Relaxed point defects in B12Si2Mg (Pbam)

Each is one defect in a periodic cell, named by the atoms that it adds and removes. Nearby atoms may have rearranged, and its site needn't be the most stable one. Unless it was free, the lattice is the bulk crystal's, which may come from another functional.

One B vacancy (B95Mg8Si16, charge -3), relaxed in r2SCAN:
119
Lattice="0 8.4234 -6.0916 0 8.4234 6.0916 11.0037 0 0" pbc="T T T"
Mg 7.768 9.785 -4.839
B 0.9 8.17 -4.663
B 10.187 8.709 -4.67
B 4.582 8.656 -4.459
B 6.294 8.135 -4.402
B 10.536 5.638 -3.995
B 5.028 6.963 -3.991
B 5.805 9.803 -3.957
B 0.517 11.27 -4.017
B 9.297 4.696 -3.047
Si 7.312 5.167 -3.047
B 1.102 5.534 -3.047
B 6.548 7.07 -3.047
Si 1.842 7.456 -3.048
B 3.777 7.907 -3.046
Si 9.383 9.45 -3.048
B 4.294 9.692 -3.047
B 10.011 11.354 -3.048
Si 3.636 11.657 -3.048
B 1.711 12.222 -3.048
B 10.536 5.639 -2.098
B 5.027 6.963 -2.105
B 5.805 9.804 -2.137
B 0.517 11.271 -2.082
B 6.294 8.134 -1.692
B 10.122 3.954 -1.649
B 0.853 4.505 -1.641
B 4.582 8.658 -1.634
B 10.166 12.376 -1.63
B 0.895 12.947 -1.637
B 4.631 3.914 -1.452
B 4.616 12.354 -1.45
B 6.377 4.424 -1.442
B 0.899 8.168 -1.432
B 10.186 8.708 -1.425
B 6.36 12.871 -1.444
Mg 7.768 9.781 -1.256
B 0.436 1.394 -1.008
B 5.931 2.762 -0.986
B 5.075 5.551 -1.016
B 10.576 7.057 -0.98
B 0.47 9.823 -0.976
B 5.868 11.2 -0.993
B 5.07 13.993 -1.002
Mg 1.957 2.884 -0.052
Mg 3.672 7.083 -0.079
B 1.679 0.479 -0.033
Si 3.716 1.034 -0.014
B 9.952 1.269 -0.014
B 4.411 2.95 -0.013
Si 9.193 3.162 -0.026
B 7.138 3.68 0.013
B 3.842 4.669 -0.008
Si 1.802 5.286 -0.006
B 6.572 5.453 -0.008
B 1.09 7.2 0.007
Si 7.231 7.492 -0.004
B 9.334 7.985 0.01
B 1.679 8.903 0.03
Si 3.716 9.457 0.01
B 9.952 9.693 0.011
Mg 1.956 11.308 0.029
B 4.411 11.374 0.009
Si 9.195 11.587 0.019
B 7.139 12.104 -0.016
B 3.842 13.093 0.005
Si 1.801 13.707 0.003
B 6.573 13.877 0.004
Mg 8.996 14.019 -0.034
B 1.091 15.623 -0.011
Si 7.232 15.917 0
B 9.335 16.408 -0.012
Mg 8.994 5.596 0.056
Mg 3.674 15.507 0.069
B 0.47 1.402 0.974
B 5.87 2.779 0.988
B 5.07 5.572 1
B 10.574 7.064 0.994
B 0.436 9.819 1.006
B 5.932 11.187 0.981
B 5.076 13.976 1.014
B 10.577 15.483 0.975
B 4.616 3.931 1.447
B 6.36 4.449 1.441
B 4.631 12.339 1.448
B 6.377 12.847 1.438
B 0.866 8.172 1.462
B 10.125 8.709 1.457
B 10.166 3.951 1.625
B 0.895 4.522 1.632
B 6.348 8.143 1.648
B 4.624 8.678 1.642
B 10.123 12.376 1.646
B 0.853 12.927 1.638
B 10.558 5.639 2.103
B 5.034 6.996 2.099
B 5.933 9.821 2.098
B 0.444 11.242 2.105
B 9.341 4.681 3.043
Si 7.343 5.162 3.045
B 1.133 5.552 3.043
B 6.597 7.104 3.044
Si 1.856 7.473 3.043
B 3.812 7.94 3.044
B 7.148 8.888 3.044
Si 9.11 9.4 3.045
B 4.362 9.702 3.044
B 9.865 11.338 3.044
Si 3.64 11.646 3.043
B 1.673 12.183 3.044
B 10.558 5.641 3.986
B 5.034 6.998 3.988
B 5.933 9.823 3.991
B 0.444 11.243 3.981
B 6.348 8.144 4.44
B 4.624 8.679 4.446
B 0.866 8.171 4.627
B 10.125 8.708 4.631
B 10.574 7.061 5.093

One B vacancy (B95Mg8Si16, charge +2, atomic moments summing to 0.7 μB), loosely relaxed in r2SCAN:
119
Lattice="0 8.4234 -6.0916 0 8.4234 6.0916 11.0037 0 0" pbc="T T T"
B 0.418 9.798 -5.096
B 0.857 8.158 -4.644
B 10.126 8.679 -4.648
B 6.39 8.165 -4.443
B 4.647 8.692 -4.444
B 10.556 5.613 -4.002
B 5.056 7.008 -3.976
B 5.941 9.856 -3.991
B 0.453 11.214 -3.995
B 9.335 4.676 -3.056
B 1.136 5.499 -3.064
Si 1.857 7.44 -3.059
B 3.813 7.957 -3.053
B 4.36 9.74 -3.055
B 9.876 11.328 -3.055
B 1.681 12.16 -3.053
Si 7.372 5.15 -3.036
B 6.663 7.149 -2.983
B 7.181 8.946 -3.041
Si 9.147 9.404 -3.05
Si 3.641 11.678 -3.05
B 10.564 5.61 -2.114
B 5.027 7.027 -2.106
B 5.94 9.892 -2.114
B 0.454 11.221 -2.112
B 10.142 3.933 -1.652
B 0.876 4.472 -1.654
B 10.133 12.358 -1.654
B 6.288 8.251 -1.648
B 4.604 8.721 -1.648
B 0.87 12.902 -1.646
B 4.615 3.947 -1.454
B 6.352 4.45 -1.465
B 0.886 8.158 -1.463
B 10.155 8.678 -1.478
B 4.637 12.383 -1.453
B 6.371 12.92 -1.462
B 5.895 2.83 -0.966
B 5.07 5.594 -1.014
B 10.6 7.019 -1.024
B 0.44 9.799 -1.01
B 5.944 11.248 -1.005
B 5.075 14.024 -0.994
Si 7.44 7.244 -0.461
B 1.66 0.466 0.002
Si 3.709 1.059 0.009
B 9.919 1.231 -0.007
Mg 7.414 1.346 0.04
Mg 1.892 2.872 -0.002
B 4.402 2.982 0.011
Si 9.222 3.146 -0.025
B 7.161 3.735 -0.017
B 3.832 4.694 -0.002
Si 1.794 5.264 -0.011
B 6.577 5.445 -0.034
Mg 3.6 7.088 0.014
B 1.093 7.176 -0.005
B 9.373 7.932 -0.044
B 1.673 8.884 0.002
Si 3.748 9.494 0.015
B 9.933 9.66 -0.029
Mg 1.915 11.296 -0.016
B 4.433 11.409 -0.009
Si 9.2 11.563 -0.032
B 7.174 12.153 -0.011
B 3.836 13.118 -0.002
Si 1.786 13.693 -0.007
B 6.583 13.883 -0.004
Mg 9.103 13.954 0.011
Mg 3.572 15.508 0.01
B 1.078 15.599 -0.002
Si 7.304 15.778 -0.03
B 9.338 16.366 -0.011
Mg 9.172 5.49 0.152
Mg 7.559 9.628 0.646
B 5.916 2.843 0.992
B 5.081 5.601 0.998
B 10.592 7.038 0.993
B 0.422 9.8 0.986
B 5.917 11.272 0.977
B 5.082 14.026 1.008
B 10.572 15.459 0.994
B 6.381 4.486 1.428
B 0.865 8.156 1.448
B 10.125 8.679 1.436
B 4.632 12.39 1.449
B 6.378 12.916 1.44
B 4.629 3.966 1.454
B 10.148 3.92 1.634
B 0.877 4.476 1.63
B 10.134 12.353 1.614
B 0.867 12.898 1.622
B 4.614 8.658 1.691
B 10.576 5.616 2.106
B 4.967 6.969 2.145
B 0.446 11.214 2.08
B 5.911 9.945 2.212
B 9.334 4.694 3.028
Si 7.367 5.196 2.997
B 1.136 5.502 3.041
B 6.585 7.177 3.013
Si 1.839 7.434 3.041
B 9.881 11.338 3.025
Si 3.64 11.677 3.033
B 1.671 12.144 3.023
B 3.801 7.943 3.09
B 7.15 9.014 3.056
Si 9.148 9.408 3.051
B 4.363 9.709 3.056
B 10.56 5.618 3.985
B 5.014 7.016 4
B 0.449 11.211 3.971
B 5.906 9.854 4.058
B 6.373 8.181 4.407
B 4.62 8.695 4.473
B 0.863 8.159 4.644
B 10.138 8.663 4.638
B 10.581 7.029 5.083
B 0.421 9.797 5.078

One B vacancy (B95Mg8Si16, charge -2, atomic moments summing to 0.5 μB), loosely relaxed in r2SCAN:
119
Lattice="0 8.4234 -6.0916 0 8.4234 6.0916 11.0037 0 0" pbc="T T T"
B 10.555 7.04 -5.087
B 0.442 9.805 -5.061
B 0.867 8.152 -4.614
B 10.13 8.697 -4.614
B 6.372 8.154 -4.371
B 4.666 8.681 -4.38
B 10.556 5.618 -3.991
B 5.055 7.013 -3.931
B 5.967 9.824 -3.92
B 0.464 11.218 -3.941
Si 7.313 5.162 -3.069
B 9.344 4.667 -3.038
B 1.145 5.519 -3.04
Si 1.873 7.458 -3.028
B 3.837 7.949 -2.998
B 7.182 8.884 -2.959
Si 9.139 9.383 -3.011
B 4.394 9.712 -2.987
B 9.891 11.317 -3.008
Si 3.658 11.644 -3.016
B 1.692 12.153 -2.996
B 6.631 7.126 -2.946
B 10.616 5.618 -2.117
B 0.448 11.213 -2.062
B 5.048 7.001 -2.031
B 5.956 9.829 -2.02
B 10.172 3.934 -1.618
B 0.89 4.483 -1.621
B 4.622 8.693 -1.581
B 10.136 12.351 -1.607
B 0.868 12.902 -1.591
B 6.353 8.138 -1.502
B 4.629 3.912 -1.429
B 6.372 4.455 -1.413
B 0.866 8.146 -1.433
B 10.117 8.656 -1.42
B 4.638 12.4 -1.443
B 6.385 12.924 -1.438
B 0.457 1.389 -0.963
B 5.924 2.794 -0.971
B 5.065 5.555 -0.954
Mg 8.654 5.69 -0.973
B 10.596 7.014 -0.953
B 0.403 9.783 -0.966
B 5.92 11.272 -0.955
B 5.101 14.056 -1.02
B 10.572 15.482 -0.974
Mg 7.794 1.416 -0.901
Mg 3.267 15.465 -0.923
Mg 8.982 13.998 -0.18
Mg 1.911 11.29 -0.056
B 1.684 0.445 0.034
B 9.962 1.293 0.034
B 4.445 2.899 0.023
B 7.163 3.695 0.035
B 3.846 4.636 0.023
Si 1.805 5.242 0.027
B 1.093 7.167 0.02
B 1.659 8.895 0.009
Si 3.7 9.495 0.034
B 9.901 9.631 0.024
B 4.398 11.445 0.009
Si 9.183 11.574 0.036
B 7.137 12.19 0.025
B 3.837 13.179 -0.003
B 6.56 13.945 0.009
B 1.05 15.598 0.03
Si 7.256 15.926 0.036
B 9.337 16.406 0.028
Si 3.787 0.916 0.053
Mg 2.018 2.836 0.097
Si 9.24 3.286 0.083
B 6.557 5.413 0.054
Mg 3.675 7.106 0.103
B 9.331 7.875 0.055
Si 1.78 13.687 0.063
Mg 7.3 9.705 0.244
Si 7.266 7.308 0.3
B 5.952 2.757 1.036
B 5.07 5.55 1.025
B 10.579 6.984 1.017
B 0.422 9.793 1.004
B 5.876 11.309 1.025
B 5.044 14.098 1.018
B 0.868 8.152 1.448
B 6.334 12.946 1.435
B 4.634 3.895 1.466
B 6.372 4.414 1.481
B 10.151 8.65 1.457
B 4.591 12.438 1.455
B 4.636 8.717 1.621
B 10.138 12.355 1.65
B 10.165 3.942 1.695
B 0.878 4.477 1.681
B 0.87 12.9 1.666
B 5.09 7.039 2.029
B 10.568 5.621 2.134
B 5.914 9.883 2.097
B 0.463 11.217 2.113
B 6.694 7.153 2.881
Si 7.374 5.191 3.039
Si 1.844 7.458 3.025
B 3.849 7.961 3.009
B 7.174 8.963 2.951
Si 9.17 9.394 3.017
B 4.357 9.74 3.008
B 9.337 4.675 3.07
B 1.134 5.501 3.091
B 9.913 11.323 3.065
Si 3.643 11.672 3.051
B 1.69 12.17 3.066
B 5.141 7.007 3.86
B 5.915 9.87 3.915
B 10.566 5.621 4.011
B 0.48 11.225 4.013
B 6.407 8.151 4.343
B 4.684 8.705 4.412
B 0.878 8.16 4.666
B 10.137 8.717 4.669

One interstitial Si atom (B96Mg8Si17, charge +2), loosely relaxed in r2SCAN:
121
Lattice="0 8.4234 -6.0916 0 8.4234 6.0916 11.0037 0 0" pbc="T T T"
B 10.525 7.072 -5.088
B 0.831 8.177 -4.658
B 10.099 8.713 -4.644
B 6.375 8.17 -4.467
B 4.656 8.705 -4.468
B 10.549 5.644 -3.998
B 5.089 7.053 -4.01
B 5.947 9.851 -4.002
B 0.442 11.236 -3.99
Mg 3.501 5.565 -3.199
Si 7.381 5.205 -3.063
B 1.108 5.528 -3.056
B 6.656 7.144 -3.056
Si 1.816 7.57 -3.061
B 3.836 7.997 -3.072
B 7.185 8.921 -3.058
B 4.383 9.757 -3.066
Si 3.642 11.686 -3.063
B 9.339 4.703 -3.048
Si 9.144 9.42 -3.043
B 9.875 11.35 -3.047
B 1.678 12.176 -3.049
B 10.566 5.645 -2.1
B 5.082 7.057 -2.11
B 5.949 9.863 -2.117
B 0.45 11.243 -2.11
B 6.385 8.178 -1.655
B 4.637 8.72 -1.654
B 10.146 3.958 -1.645
B 0.871 4.494 -1.639
B 10.141 12.381 -1.643
B 0.869 12.934 -1.633
B 4.63 3.938 -1.479
B 6.389 4.475 -1.486
B 10.141 8.703 -1.457
B 4.619 12.408 -1.467
B 6.371 12.938 -1.473
B 0.879 8.183 -1.438
B 0.415 1.405 -0.991
B 5.941 2.829 -1.032
B 5.08 5.591 -1.023
B 10.594 7.06 -1
B 0.43 9.824 -1.003
B 5.922 11.291 -1.019
B 5.055 14.053 -0.978
Mg 7.437 9.785 -0.085
Mg 1.899 11.366 -0.075
B 1.615 0.457 0.003
Si 3.693 0.862 0.007
B 9.905 1.264 -0.008
B 4.416 2.932 -0.045
Si 9.226 3.182 -0.017
B 7.168 3.749 -0.029
B 3.835 4.679 -0.022
Si 1.783 5.258 -0.005
B 6.588 5.458 -0.037
Mg 9.116 5.564 0.038
B 1.095 7.198 0.001
Si 7.314 7.385 -0.036
B 9.362 7.968 -0.004
B 1.679 8.922 -0.008
Si 3.715 9.51 -0.035
B 9.939 9.682 -0.007
B 4.426 11.42 -0.014
Si 9.227 11.607 -0.005
B 7.169 12.193 -0.022
B 3.829 13.132 0
Si 1.822 13.773 0.001
B 6.574 13.916 -0.015
Mg 9.085 13.988 -0.011
B 0.993 15.603 0.025
Si 7.28 15.828 -0.022
B 9.308 16.407 -0.01
Mg 7.446 1.357 0.088
Mg 1.974 2.84 0.1
Mg 3.581 7.107 0.061
B 0.397 1.402 0.989
B 5.915 2.835 0.961
B 5.088 5.588 0.958
B 10.598 7.067 1.006
B 0.438 9.837 0.989
B 5.956 11.279 0.972
B 5.072 14.06 0.974
B 4.621 3.941 1.417
B 6.376 4.477 1.42
B 0.883 8.202 1.434
B 10.146 8.712 1.449
B 4.648 12.379 1.432
B 6.392 12.926 1.432
B 10.138 3.954 1.634
B 0.865 4.494 1.637
B 6.413 8.174 1.584
B 4.681 8.718 1.572
B 10.14 12.381 1.637
B 0.864 12.923 1.614
B 5.108 7.018 2.034
B 10.559 5.641 2.104
B 5.999 9.854 2.05
B 0.454 11.245 2.086
B 9.33 4.694 3.038
Si 7.372 5.181 3.016
B 1.119 5.511 3.043
B 6.702 7.134 2.973
Si 1.826 7.438 3.044
B 3.896 7.967 2.968
B 7.22 8.912 3
Si 9.163 9.424 3.029
B 4.439 9.708 2.993
B 9.887 11.351 3.04
Si 3.639 11.542 3.023
B 1.673 12.167 3.033
B 5.167 7.027 3.878
B 6.007 9.856 3.947
B 10.546 5.641 3.988
B 0.457 11.238 3.996
B 6.424 8.165 4.406
B 4.723 8.713 4.384
B 10.111 8.711 4.63
B 0.834 8.177 4.664
Si 3.342 7.15 4.912
B 10.545 7.063 5.087

One interstitial Si atom (B96Mg8Si17, charge +4), loosely relaxed in r2SCAN:
121
Lattice="0 8.4234 -6.0916 0 8.4234 6.0916 11.0037 0 0" pbc="T T T"
B 10.578 7.006 -5.067
B 0.436 9.786 -5.054
Si 7.753 9.648 -4.856
B 0.872 8.133 -4.613
B 10.159 8.652 -4.643
B 6.314 8.154 -4.387
B 4.61 8.693 -4.416
B 10.545 5.594 -3.968
B 5.019 6.997 -3.958
B 0.456 11.197 -3.963
B 5.887 9.825 -3.886
B 9.33 4.661 -3.018
Si 7.379 5.308 -3.015
B 1.12 5.483 -3.021
B 6.598 7.143 -2.996
Si 1.861 7.412 -3.025
B 3.812 7.946 -3.012
B 7.134 8.886 -2.953
Si 9.19 9.436 -3.004
B 4.33 9.728 -2.982
B 9.894 11.352 -3.013
Si 3.647 11.666 -3.013
B 1.687 12.144 -3.019
B 10.548 5.585 -2.055
B 5.035 6.995 -2.062
B 0.455 11.202 -2.083
B 5.921 9.84 -2.027
B 10.15 3.89 -1.618
B 0.871 4.447 -1.609
B 6.345 8.137 -1.572
B 4.62 8.684 -1.592
B 10.151 12.354 -1.615
B 0.875 12.888 -1.611
B 4.631 3.919 -1.431
B 6.371 4.461 -1.435
B 0.861 8.132 -1.444
B 10.153 8.622 -1.399
B 4.64 12.373 -1.415
B 6.394 12.908 -1.416
B 5.949 2.779 -0.976
B 5.071 5.565 -0.976
B 10.578 6.99 -0.969
B 0.417 9.78 -0.991
B 5.934 11.265 -0.952
B 5.097 14.017 -0.966
B 10.609 15.43 -0.978
Mg 3.548 15.486 -0.152
Mg 9.054 13.979 -0.057
B 1.687 0.445 0.025
Si 3.735 1.018 0.025
B 9.99 1.202 -0.017
Mg 1.935 2.852 0.04
B 4.444 2.924 0.007
B 7.18 3.711 0.006
B 3.855 4.646 0.026
Si 1.795 5.228 0.022
B 6.593 5.428 0.017
B 1.094 7.152 0.01
Si 7.293 7.341 0.034
B 9.33 7.916 0.019
B 1.664 8.875 0.013
Si 3.711 9.462 0.032
B 9.906 9.642 0.019
Mg 7.407 9.738 -0.007
Mg 1.912 11.279 -0.029
B 4.427 11.395 0.042
Si 9.228 11.574 0.017
B 7.182 12.174 0.028
B 3.841 13.105 0.038
Si 1.782 13.658 0.043
B 1.09 15.572 0.029
Si 7.316 15.966 -0.04
B 9.38 16.372 0.002
Si 9.169 3.07 0.053
Mg 9.091 5.494 0.135
Mg 3.594 7.058 0.097
B 6.58 13.913 0.054
B 5.988 2.795 0.957
B 5.098 5.549 1.024
B 10.593 7.009 1.013
B 0.424 9.783 1.01
B 5.931 11.266 1.03
B 5.066 14.029 1.036
B 4.654 3.903 1.479
B 6.398 4.436 1.469
B 0.872 8.144 1.457
B 10.149 8.646 1.454
B 4.624 12.382 1.493
B 6.38 12.918 1.486
B 10.142 3.912 1.656
B 0.872 4.457 1.659
B 6.373 8.125 1.652
B 4.629 8.664 1.653
B 10.14 12.337 1.653
B 0.857 12.876 1.673
B 10.566 5.601 2.125
B 5.066 6.978 2.118
B 5.926 9.793 2.112
B 0.449 11.187 2.114
B 9.334 4.674 3.068
Si 7.373 5.164 3.066
B 1.137 5.487 3.061
B 6.633 7.09 3.059
Si 1.871 7.412 3.059
B 3.827 7.923 3.055
B 7.176 8.85 3.063
Si 9.191 9.27 3.07
B 4.353 9.702 3.053
B 9.9 11.295 3.066
Si 3.63 11.635 3.069
B 1.675 12.128 3.066
Mg 7.502 11.285 3.18
B 10.567 5.606 4.009
B 5.068 6.993 3.995
B 5.924 9.794 4.006
B 0.464 11.18 4.011
B 6.354 8.148 4.456
B 4.637 8.678 4.461
B 0.904 8.124 4.654
B 10.182 8.653 4.673
B 0.477 9.77 5.099

One interstitial Si atom (B96Mg8Si17, charge -2), loosely relaxed in r2SCAN:
121
Lattice="0 8.4234 -6.0916 0 8.4234 6.0916 11.0037 0 0" pbc="T T T"
B 0.819 8.167 -4.707
B 10.088 8.713 -4.674
B 6.405 8.173 -4.437
B 4.692 8.705 -4.443
B 10.535 5.648 -4.025
B 5.96 9.856 -4.006
B 0.426 11.237 -4.014
B 5.182 7.055 -3.875
Mg 3.428 5.592 -3.432
B 9.332 4.702 -3.068
Si 7.378 5.225 -3.06
B 1.086 5.545 -3.066
Si 1.827 7.572 -3.091
Si 9.154 9.429 -3.063
B 4.412 9.751 -3.056
B 9.869 11.355 -3.072
Si 3.66 11.668 -3.088
B 1.674 12.18 -3.074
B 6.711 7.185 -2.988
B 3.876 7.997 -3.037
B 7.211 8.948 -3.045
B 10.552 5.648 -2.119
B 5.125 7.083 -2.052
B 5.996 9.884 -2.099
B 0.444 11.254 -2.136
B 10.142 3.961 -1.662
B 0.867 4.501 -1.657
B 10.132 12.385 -1.672
B 0.843 12.937 -1.668
B 6.43 8.231 -1.613
B 4.668 8.746 -1.633
B 4.625 3.979 -1.484
B 6.385 4.494 -1.483
B 0.879 8.191 -1.463
B 10.143 8.716 -1.475
B 4.671 12.341 -1.512
B 6.348 12.978 -1.464
B 4.951 14.056 -1.142
B 0.426 1.416 -1.005
B 5.908 2.842 -1.034
B 5.102 5.629 -1
B 10.589 7.073 -1.021
B 0.436 9.833 -1.016
B 5.966 11.296 -1.037
Mg 7.384 1.343 -0.058
Mg 1.921 11.384 -0.096
B 3.734 12.995 -0.145
Mg 9.049 13.994 -0.079
B 0.948 15.597 -0.051
B 1.615 0.444 -0.034
Si 3.695 0.692 -0.031
B 9.89 1.271 -0.037
B 4.389 2.943 -0.05
Si 9.208 3.181 -0.034
B 7.158 3.749 -0.036
B 3.858 4.712 -0.031
Si 1.793 5.242 -0.035
B 6.603 5.473 -0.028
Mg 9.107 5.574 0.004
B 1.09 7.197 -0.023
Si 7.323 7.411 -0.014
B 9.366 7.982 -0.021
B 1.679 8.923 -0.022
Si 3.739 9.508 -0.023
B 9.949 9.696 -0.023
Mg 7.404 9.818 -0.005
B 4.427 11.421 -0.027
Si 9.215 11.613 -0.021
B 7.196 12.193 -0.016
Si 1.77 13.766 -0.038
B 6.587 13.903 -0.024
Si 7.25 15.815 -0.022
B 9.282 16.419 -0.039
Mg 3.57 7.117 0.149
Si 3.652 15.107 0.121
Mg 2.117 2.758 0.283
B 5.908 2.837 0.943
B 0.388 1.395 0.95
B 5.108 5.61 0.959
B 10.595 7.075 0.975
B 0.444 9.834 0.971
B 5.99 11.29 1.002
B 10.506 15.494 0.959
B 5.125 14.102 1.1
B 4.624 3.956 1.4
B 6.379 4.482 1.42
B 0.897 8.183 1.432
B 10.149 8.718 1.427
B 4.658 12.357 1.406
B 6.379 12.956 1.433
B 10.127 3.957 1.607
B 0.861 4.498 1.612
B 6.411 8.189 1.597
B 4.668 8.723 1.594
B 10.14 12.385 1.613
B 0.859 12.937 1.6
B 5.105 7.043 2.042
B 10.552 5.641 2.071
B 5.999 9.864 2.06
B 0.456 11.254 2.072
B 9.314 4.697 3.009
Si 7.352 5.206 3.019
B 1.121 5.537 3.019
B 6.662 7.15 2.986
Si 1.872 7.467 3.036
B 3.85 7.959 2.993
B 7.199 8.914 3.016
Si 9.148 9.432 3.01
B 4.419 9.702 3
B 9.886 11.357 3.019
Si 3.656 11.564 3.019
B 1.672 12.179 3.022
B 10.534 5.645 3.945
B 5.073 7.011 3.87
B 5.954 9.841 3.947
B 0.458 11.246 3.986
B 6.355 8.146 4.409
B 4.664 8.69 4.391
B 0.837 8.177 4.615
B 10.105 8.729 4.606
B 10.509 7.084 5.042

One interstitial Si atom (B96Mg8Si17, charge +3, atomic moments summing to 0.7 μB), loosely relaxed in r2SCAN:
121
Lattice="0 8.4234 -6.0916 0 8.4234 6.0916 11.0037 0 0" pbc="T T T"
B 0.451 9.783 -5.064
Si 7.73 9.659 -4.875
B 0.888 8.131 -4.615
B 10.167 8.659 -4.646
B 6.307 8.142 -4.385
B 4.603 8.685 -4.408
B 10.552 5.599 -3.974
B 5.017 6.992 -3.951
B 0.461 11.2 -3.97
B 5.874 9.82 -3.881
B 9.335 4.669 -3.021
Si 7.377 5.303 -3.014
B 1.124 5.485 -3.022
B 6.59 7.14 -2.991
Si 1.855 7.417 -3.023
B 3.807 7.939 -3.003
B 7.13 8.881 -2.957
Si 9.183 9.429 -3.025
B 4.325 9.719 -2.975
B 9.895 11.345 -3.022
Si 3.646 11.664 -3.01
B 1.686 12.146 -3.024
B 10.555 5.589 -2.063
B 5.031 6.993 -2.053
B 0.455 11.203 -2.088
B 5.918 9.833 -2.026
B 10.147 3.902 -1.613
B 0.873 4.451 -1.615
B 6.344 8.133 -1.567
B 4.615 8.678 -1.585
B 10.149 12.353 -1.618
B 0.876 12.889 -1.617
B 4.63 3.915 -1.428
B 6.373 4.46 -1.428
B 0.865 8.131 -1.443
B 10.142 8.632 -1.413
B 4.639 12.369 -1.414
B 6.394 12.907 -1.412
B 5.95 2.778 -0.971
B 5.069 5.562 -0.97
B 10.576 6.999 -0.974
B 0.417 9.778 -0.995
B 5.933 11.262 -0.952
B 5.097 14.012 -0.959
B 10.608 15.436 -0.98
Mg 9.049 13.991 -0.063
Mg 3.553 15.483 -0.13
B 1.691 0.44 0.024
Si 3.733 1.02 0.03
B 10.003 1.217 -0.013
Mg 1.935 2.849 0.036
B 4.448 2.923 0.015
Si 9.185 3.073 0.038
B 7.185 3.708 0.01
B 3.854 4.643 0.028
Si 1.798 5.244 0.018
B 6.593 5.424 0.022
B 1.082 7.157 0.013
Si 7.298 7.334 0.039
B 9.333 7.92 0.018
B 1.658 8.874 0.012
Si 3.704 9.467 0.036
B 9.913 9.643 0.013
Mg 7.417 9.739 -0.017
Mg 1.907 11.275 -0.027
B 4.429 11.39 0.043
Si 9.225 11.567 0.014
B 7.181 12.171 0.029
B 3.843 13.099 0.037
Si 1.786 13.664 0.036
B 1.093 15.575 0.024
Si 7.319 15.961 -0.022
B 9.385 16.378 0.004
Mg 9.101 5.496 0.116
Mg 3.585 7.055 0.091
B 6.586 13.912 0.053
B 5.979 2.79 0.973
B 5.097 5.549 1.025
B 10.587 7.016 1.012
B 0.422 9.783 1.009
B 5.933 11.261 1.03
B 5.067 14.023 1.038
B 10.586 15.434 1.013
B 4.653 3.9 1.48
B 6.399 4.436 1.474
B 0.872 8.142 1.462
B 10.141 8.655 1.451
B 4.624 12.375 1.493
B 6.382 12.913 1.488
B 10.141 12.344 1.648
B 10.145 3.913 1.652
B 0.874 4.46 1.655
B 6.372 8.124 1.656
B 4.625 8.664 1.657
B 0.864 12.88 1.664
B 10.567 5.602 2.123
B 5.064 6.978 2.12
B 5.925 9.789 2.115
B 0.447 11.193 2.109
B 9.335 4.673 3.065
Si 7.374 5.161 3.07
B 1.139 5.49 3.06
B 6.631 7.087 3.065
Si 1.867 7.421 3.053
B 3.826 7.921 3.061
B 7.175 8.847 3.07
Si 9.186 9.278 3.07
B 4.353 9.7 3.059
B 9.902 11.304 3.062
Si 3.633 11.639 3.069
B 1.674 12.131 3.063
Mg 7.507 11.283 3.187
B 10.57 5.606 4.005
B 5.067 6.991 4.001
B 5.923 9.79 4.012
B 0.462 11.188 4.008
B 6.355 8.141 4.465
B 4.636 8.674 4.468
B 0.905 8.127 4.654
B 10.177 8.66 4.667
B 0.479 9.771 5.098
